Relaxed structures: P6/mmm ZrB2(10-11) on Fd-3m HfMo2(111)

5 cells of ZrB2(10-11) on 3 of HfMo2(111), with [4-51-3] along [1-21]; the film is strained by +2.9% and +1.0% in the plane and −0.2% along its normal. The learned potential PET-MAD placed the film on the substrate, for up to three pairs of terminations. DFT then relaxed up to 6 Å on each side of the interface, with the rest of the substrate held and the rest of the film rigid, and the same atoms of each slab alone.

The interface (60 B, 18 Hf, 36 Mo and 30 Zr atoms), relaxed in r2SCAN+rVV10:
144
Lattice="0 9.2288 0 -7.9924 -4.6144 0 0 0 38.4" pbc="T T F"
Hf -5.323 -3.066 7.039
Hf -7.987 1.548 7.039
Hf -2.659 1.548 7.039
Mo -5.319 0.002 7.454
Mo -7.984 4.616 7.454
Mo -2.655 4.616 7.454
Hf -7.983 -1.531 7.971
Hf -2.655 -1.531 7.971
Hf -5.319 3.083 7.971
Mo -5.325 -1.541 9.573
Mo -6.655 0.771 9.574
Mo -3.991 0.77 9.57
Mo -1.327 0.77 9.574
Mo -7.989 3.074 9.573
Mo -2.66 3.074 9.573
Mo -6.655 5.384 9.57
Mo -3.991 5.385 9.574
Mo -1.327 5.384 9.57
Hf -7.99 -1.535 11.2
Hf -2.662 -1.535 11.2
Hf -5.326 3.079 11.2
Mo -2.664 1.537 11.722
Mo -5.328 6.151 11.722
Mo 0 6.151 11.722
Hf -5.328 0 12.265
Hf 0 0 12.265
Hf -2.664 4.614 12.265
Mo -6.64 -2.313 13.933
Mo -3.988 -2.3 13.897
Mo -2.642 -0.011 13.898
Mo -6.678 2.308 13.882
Mo -3.976 2.295 13.868
Mo -1.313 2.292 13.898
Mo -5.339 4.629 13.883
Mo -0.002 4.602 13.897
Mo -1.318 6.906 13.933
Hf -5.317 -0.003 15.496
Hf -2.657 4.604 15.496
Hf -7.987 4.609 15.569
Mo -5.344 3.084 15.937
Mo -7.915 -1.552 16.087
Mo -2.617 7.628 16.087
Hf -2.599 1.498 16.589
Hf -5.295 -3.034 16.702
Hf -0.021 6.099 16.699
Mo -3.916 -0.592 18.037
Mo -1.443 3.683 18.035
Mo -5.293 1.67 18.109
Mo -4.092 3.745 18.108
Mo -6.8 3.921 18.165
Mo -6.487 -0.578 18.383
Mo -2.745 5.901 18.379
Mo -7.873 -2.97 18.483
Mo -1.371 8.295 18.482
B -0.049 0.021 20.148
B -4.924 0.826 20.116
B -3.186 3.838 20.118
B -6.544 -1.873 20.207
B -1.657 6.592 20.207
Zr -2.351 1.35 20.265
Zr -7.146 2.199 20.423
Zr -5.484 5.076 20.424
Zr -3.909 -1.468 20.541
Zr -0.691 4.106 20.542
B -4.575 2.632 20.62
B -7.793 -2.934 20.848
B -6.206 -0.196 20.816
B -2.941 5.46 20.815
B -1.363 8.204 20.848
B -2.381 -0.445 22.246
B -0.813 2.272 22.246
B -5.579 3.212 22.168
B -7.174 0.44 22.268
B -3.976 5.981 22.268
Zr -6.237 -1.966 22.624
Zr -4.621 0.813 22.566
Zr -3.023 3.582 22.567
Zr -7.815 4.503 22.605
Zr -1.423 6.371 22.624
B -2.099 1.203 22.941
B -6.866 2.112 22.941
B -5.27 4.877 22.941
B -3.678 -1.568 22.981
B -0.488 3.956 22.981
B -4.665 -1 24.41
B -3.073 1.765 24.401
B -7.854 2.688 24.406
B -1.474 4.527 24.41
B -6.262 5.444 24.406
Zr -5.312 3.058 24.746
Zr -2.118 -0.624 24.763
Zr -6.913 0.295 24.763
Zr -0.526 2.133 24.763
Zr -3.72 5.827 24.763
B -5.962 -2.104 25.12
B -4.364 0.665 25.12
B -2.765 3.433 25.12
B -7.56 4.356 25.12
B -1.167 6.202 25.12
B -6.958 -1.529 26.563
B -0.564 0.317 26.563
B -5.359 1.24 26.563
B -3.761 4.008 26.563
B -2.162 6.777 26.563
Zr -4.393 -1.163 26.918
Zr -2.795 1.606 26.918
Zr -7.59 2.529 26.918
Zr -1.196 4.374 26.918
Zr -5.992 5.297 26.918
B -1.852 -0.784 27.272
B -6.648 0.139 27.272
B -0.254 1.985 27.272
B -5.049 2.908 27.272
B -3.451 5.676 27.272
B -2.837 -0.217 28.737
B -7.633 0.706 28.737
B -1.239 2.552 28.737
B -6.034 3.475 28.737
B -4.436 6.243 28.737
Zr -6.685 -1.687 29.044
Zr -0.291 0.159 29.044
Zr -5.087 1.082 29.044
Zr -3.488 3.851 29.044
Zr -1.89 6.619 29.044
B -4.133 -1.313 29.444
B -2.535 1.455 29.444
B -7.33 2.378 29.444
B -0.936 4.224 29.444
B -5.731 5.147 29.444
B -6.753 -3.492 30.995
B -5.154 -0.723 30.995
B -3.556 2.045 30.995
B -1.958 4.814 30.995
B -0.359 7.583 30.995
Zr -2.594 -0.357 31.208
Zr -7.389 0.566 31.208
Zr -0.996 2.412 31.208
Zr -5.791 3.335 31.208
Zr -4.192 6.103 31.208
B -6.493 -1.798 31.453
B -0.099 0.048 31.453
B -4.895 0.971 31.453
B -3.296 3.739 31.453
B -1.698 6.508 31.453

The strained slab of P6/mmm ZrB2(10-11) alone (60 B and 30 Zr atoms), relaxed in r2SCAN+rVV10:
90
Lattice="0 9.2288 0 -7.9924 -4.6144 0 0 0 25.6" pbc="T T F"
B -6.311 -1.905 7.193
B -4.713 0.863 7.193
B -3.115 3.632 7.193
B -7.91 4.555 7.193
B -1.516 6.4 7.193
Zr -3.858 -1.476 7.396
Zr -2.26 1.293 7.396
Zr -7.055 2.216 7.396
Zr -0.661 4.061 7.396
Zr -5.457 4.984 7.396
B -7.654 -2.976 7.698
B -6.055 -0.207 7.698
B -4.457 2.561 7.698
B -2.858 5.33 7.698
B -1.26 8.098 7.698
B -2.313 -0.522 9.173
B -7.109 0.401 9.173
B -0.715 2.246 9.173
B -5.51 3.169 9.173
B -3.912 5.938 9.173
Zr -6.157 -1.995 9.598
Zr -4.558 0.774 9.598
Zr -2.96 3.543 9.598
Zr -7.755 4.465 9.598
Zr -1.361 6.311 9.598
B -3.613 -1.618 9.893
B -2.015 1.151 9.893
B -6.81 2.074 9.893
B -0.416 3.92 9.893
B -5.212 4.843 9.893
B -4.602 -1.047 11.371
B -3.003 1.722 11.371
B -7.799 2.645 11.371
B -1.405 4.49 11.371
B -6.2 5.413 11.371
Zr -2.066 -0.665 11.72
Zr -6.861 0.258 11.72
Zr -0.468 2.104 11.72
Zr -5.263 3.027 11.72
Zr -3.664 5.795 11.72
B -5.9 -2.143 12.081
B -4.301 0.625 12.081
B -2.703 3.394 12.081
B -7.498 4.317 12.081
B -1.104 6.163 12.081
B -6.896 -1.568 13.524
B -0.502 0.277 13.524
B -5.297 1.2 13.524
B -3.699 3.969 13.524
B -2.1 6.737 13.524
Zr -4.331 -1.202 13.879
Zr -2.733 1.567 13.879
Zr -7.528 2.489 13.879
Zr -1.134 4.335 13.879
Zr -5.929 5.258 13.879
B -1.79 -0.823 14.233
B -6.585 0.1 14.233
B -0.191 1.945 14.233
B -4.987 2.868 14.233
B -3.388 5.637 14.233
B -2.775 -0.256 15.698
B -7.57 0.667 15.698
B -1.177 2.513 15.698
B -5.972 3.435 15.698
B -4.373 6.204 15.698
Zr -6.623 -1.726 16.005
Zr -0.229 0.12 16.005
Zr -5.024 1.043 16.005
Zr -3.426 3.811 16.005
Zr -1.827 6.58 16.005
B -4.071 -1.353 16.405
B -2.472 1.416 16.405
B -7.268 2.339 16.405
B -0.874 4.185 16.405
B -5.669 5.108 16.405
B -6.691 -3.531 17.956
B -5.092 -0.763 17.956
B -3.494 2.006 17.956
B -1.895 4.775 17.956
B -0.297 7.543 17.956
Zr -2.532 -0.396 18.169
Zr -7.327 0.527 18.169
Zr -0.933 2.373 18.169
Zr -5.729 3.295 18.169
Zr -4.13 6.064 18.169
B -6.431 -1.837 18.415
B -0.037 0.009 18.415
B -4.832 0.932 18.415
B -3.234 3.7 18.415
B -1.635 6.469 18.415

The interface (60 B, 18 Hf, 36 Mo and 30 Zr atoms), relaxed in r2SCAN+rVV10:
144
Lattice="0 9.2288 0 -7.9924 -4.6144 0 0 0 38.4" pbc="T T F"
Mo -5.331 -1.487 7.116
Mo -6.612 0.738 7.107
Mo -4.04 0.737 7.107
Mo -1.284 0.738 7.107
Mo -2.667 3.127 7.116
Mo -6.704 5.351 7.107
Mo -3.948 5.352 7.107
Mo -1.375 5.351 7.107
Mo -0.003 7.741 7.116
Hf -2.665 -1.537 8.582
Hf -5.329 3.077 8.582
Hf -0.001 3.077 8.582
Mo -5.328 -3.077 9.163
Mo -2.664 1.537 9.163
Mo 0 6.152 9.163
Hf -5.33 0 9.7
Hf -0.002 0 9.7
Hf -2.666 4.615 9.7
Mo -6.661 -2.308 11.301
Mo -2.666 -0.004 11.299
Mo -6.659 2.306 11.301
Mo -3.997 2.306 11.301
Mo -1.331 2.306 11.301
Mo -5.33 4.61 11.299
Mo -0.002 4.61 11.299
Mo -3.995 6.921 11.301
Mo -1.333 6.92 11.301
Hf -5.328 0 12.918
Hf 0 0 12.918
Hf -2.664 4.614 12.918
Mo -5.338 3.073 13.474
Mo -0.004 3.083 13.474
Mo -2.661 7.687 13.461
Hf -5.321 -3.067 14.007
Hf -7.986 1.533 14.024
Hf -2.67 1.524 14.006
Mo -7.96 -3.107 15.619
Mo -6.625 3.835 15.635
Mo -3.956 3.828 15.62
Mo -1.308 3.816 15.635
Mo -2.654 6.135 15.64
Mo -1.314 8.455 15.638
Mo -6.646 -0.768 15.705
Mo -4.045 -0.744 15.702
Mo -5.325 1.52 15.704
Hf -7.963 1.517 17.246
Hf -2.659 1.492 17.156
Hf -5.288 6.165 17.158
Mo -2.561 4.41 17.88
Mo -7.767 4.619 17.879
Hf -2.569 7.634 18.11
Hf -0.05 2.865 18.22
Hf -5.175 3.216 18.22
Mo -5.662 0.187 18.296
B -0.35 0.854 19.957
B -3.586 4.478 19.958
B -6.703 -1.006 20.09
B -5.152 1.683 20.09
B -1.915 7.25 20.248
Zr -2.567 2.129 20.315
Zr -5.799 5.76 20.315
Zr -7.411 3.009 20.354
Zr -0.99 4.902 20.355
Zr -4.166 -0.679 20.455
B -1.644 -0.291 20.658
B -6.403 0.612 20.728
B -0.027 2.507 20.698
B -4.856 3.373 20.699
B -3.242 6.171 20.658
B -1.049 3.073 22.138
B -5.857 3.974 22.138
B -2.644 0.304 22.156
B -7.449 1.216 22.163
B -4.257 6.739 22.156
Zr -6.481 -1.188 22.528
Zr -0.103 0.671 22.491
Zr -4.883 1.579 22.528
Zr -3.304 4.356 22.492
Zr -1.691 7.121 22.557
B -2.344 1.97 22.844
B -5.549 5.647 22.844
B -3.945 -0.807 22.892
B -7.149 2.885 22.866
B -0.752 4.737 22.866
B -6.539 -3.011 24.316
B -4.934 -0.236 24.328
B -3.334 2.541 24.316
B -1.74 5.294 24.327
B -0.134 8.075 24.327
Zr -2.388 0.149 24.676
Zr -7.187 1.065 24.673
Zr -0.793 2.908 24.668
Zr -5.587 3.834 24.668
Zr -3.994 6.595 24.676
B -7.831 -4.101 25.033
B -6.233 -1.332 25.033
B -4.634 1.436 25.033
B -3.036 4.205 25.033
B -1.437 6.974 25.033
B -7.229 -0.757 26.476
B -0.835 1.089 26.476
B -5.63 2.011 26.476
B -4.032 4.78 26.476
B -2.433 7.549 26.476
Zr -6.263 -3.16 26.832
Zr -4.664 -0.391 26.832
Zr -3.066 2.378 26.832
Zr -7.861 3.3 26.832
Zr -1.467 5.146 26.832
B -2.123 -0.012 27.186
B -6.918 0.911 27.186
B -0.524 2.757 27.186
B -5.32 3.679 27.186
B -3.721 6.448 27.186
B -4.707 -2.214 28.65
B -3.108 0.555 28.65
B -7.903 1.478 28.65
B -1.51 3.324 28.65
B -6.305 4.247 28.65
Zr -6.956 -0.915 28.958
Zr -0.562 0.931 28.958
Zr -5.357 1.854 28.958
Zr -3.759 4.622 28.958
Zr -2.161 7.391 28.958
B -6.002 -3.31 29.357
B -4.404 -0.541 29.357
B -2.805 2.227 29.357
B -7.601 3.15 29.357
B -1.207 4.996 29.357
B -7.024 -2.72 30.909
B -5.425 0.048 30.909
B -3.827 2.817 30.909
B -2.228 5.586 30.909
B -0.63 8.354 30.909
Zr -4.463 -2.353 31.121
Zr -2.865 0.415 31.121
Zr -7.66 1.338 31.121
Zr -1.266 3.184 31.121
Zr -6.062 4.107 31.121
B -6.764 -1.026 31.367
B -0.37 0.82 31.367
B -5.165 1.743 31.367
B -3.567 4.511 31.367
B -1.969 7.28 31.367

The interface (60 B, 18 Hf, 36 Mo and 30 Zr atoms), relaxed in r2SCAN+rVV10:
144
Lattice="0 9.2288 0 -7.9924 -4.6144 0 0 0 38.4" pbc="T T F"
Mo -5.329 0.01 6.911
Mo -0.001 0.01 6.911
Mo -2.665 4.624 6.911
Hf -7.988 -1.522 7.371
Hf -2.659 -1.522 7.371
Hf -5.323 3.092 7.371
Mo -6.641 -3.832 8.837
Mo -5.324 -1.551 8.838
Mo -6.668 0.783 8.84
Mo -3.977 0.783 8.837
Mo -1.34 0.783 8.84
Mo -7.988 3.063 8.838
Mo -2.66 3.063 8.838
Mo -4.004 5.397 8.84
Mo -1.313 5.397 8.837
Hf -7.99 -1.534 10.481
Hf -2.661 -1.534 10.481
Hf -5.325 3.08 10.481
Mo -5.326 -3.075 11.001
Mo -7.99 1.539 11.001
Mo -2.662 1.539 11.001
Hf -7.991 -4.612 11.563
Hf -5.327 0.003 11.563
Hf -2.663 4.617 11.563
Mo -6.66 -2.307 13.177
Mo -3.996 -2.307 13.177
Mo -2.664 0 13.177
Mo -6.66 2.307 13.177
Mo -3.996 2.307 13.177
Mo -1.332 2.307 13.177
Mo -5.328 4.614 13.177
Mo 0 4.614 13.177
Mo -1.332 6.922 13.177
Hf -5.311 -0.01 14.688
Hf -2.659 4.633 14.849
Hf -0.015 9.214 14.849
Mo -7.98 -1.526 15.363
Mo -5.333 3.059 15.362
Mo -2.68 -1.53 15.543
Hf -0.051 6.181 15.75
Hf -2.618 1.536 15.759
Hf -5.303 6.112 15.759
Mo -6.271 -0.903 17.271
Mo -5.02 1.266 17.27
Mo -6.714 3.745 17.592
Mo -1.272 3.938 17.594
Mo -7.86 -2.915 17.683
Mo -4.07 3.647 17.682
Mo -2.584 6.034 17.714
Mo -1.193 8.445 17.716
Hf -7.549 1.28 18.535
Mo -3.784 -0.894 18.603
Hf -2.394 1.676 18.652
Hf -5.315 5.845 18.652
B -0.812 2.911 20.107
B -5.594 3.858 20.107
B -2.41 0.071 20.305
B -3.933 6.661 20.305
Zr -7.802 -4.13 20.475
Zr -2.99 4.202 20.475
Zr -6.231 -1.292 20.556
B -7.128 1.036 20.597
Zr -4.662 1.423 20.557
Zr -1.446 6.984 20.602
B -6.879 2.725 20.892
B -0.474 4.59 20.891
B -3.689 -0.949 20.954
B -2.102 1.797 20.951
B -5.274 5.531 20.951
B -7.873 3.325 22.349
B -1.491 5.151 22.349
B -6.289 -3.143 22.353
B -4.682 -0.376 22.387
B -3.09 2.399 22.353
Zr -2.12 -0.013 22.737
Zr -0.525 2.757 22.686
Zr -5.317 3.686 22.686
Zr -3.716 6.452 22.737
Zr -6.904 0.906 22.82
B -7.575 -4.243 23.055
B -5.985 -1.476 23.079
B -4.381 1.302 23.079
B -2.78 4.063 23.055
B -1.179 6.83 23.079
B -6.967 -0.919 24.542
B -0.57 0.947 24.523
B -5.354 1.874 24.542
B -3.772 4.63 24.523
B -2.166 7.4 24.535
Zr -6.018 -3.301 24.875
Zr -4.42 -0.528 24.886
Zr -2.817 2.243 24.875
Zr -7.615 3.17 24.888
Zr -1.228 5.005 24.888
B -1.867 -0.156 25.247
B -6.662 0.767 25.247
B -0.269 2.613 25.247
B -5.064 3.536 25.247
B -3.465 6.304 25.247
B -4.461 -2.35 26.69
B -2.863 0.419 26.69
B -7.658 1.342 26.69
B -1.264 3.188 26.69
B -6.06 4.111 26.69
Zr -6.692 -1.06 27.045
Zr -0.298 0.785 27.045
Zr -5.094 1.708 27.045
Zr -3.495 4.477 27.045
Zr -1.897 7.245 27.045
B -4.151 -0.682 27.399
B -2.553 2.087 27.399
B -7.348 3.01 27.399
B -0.954 4.856 27.399
B -5.75 5.779 27.399
B -6.735 -2.883 28.864
B -5.136 -0.115 28.864
B -3.538 2.654 28.864
B -1.939 5.423 28.864
B -0.341 8.191 28.864
Zr -2.59 0.262 29.171
Zr -7.386 1.184 29.171
Zr -0.992 3.03 29.171
Zr -5.787 3.953 29.171
Zr -4.189 6.722 29.171
B -6.432 -1.211 29.571
B -0.038 0.635 29.571
B -4.833 1.558 29.571
B -3.235 4.326 29.571
B -1.637 7.095 29.571
B -7.453 -0.621 31.122
B -1.06 1.225 31.122
B -5.855 2.148 31.122
B -4.256 4.916 31.122
B -2.658 7.685 31.122
Zr -6.491 -3.023 31.335
Zr -4.893 -0.254 31.335
Zr -3.295 2.514 31.335
Zr -1.696 5.283 31.335
Zr -0.098 8.052 31.335
B -2.398 0.15 31.581
B -7.194 1.073 31.581
B -0.8 2.919 31.581
B -5.595 3.842 31.581
B -3.997 6.611 31.581
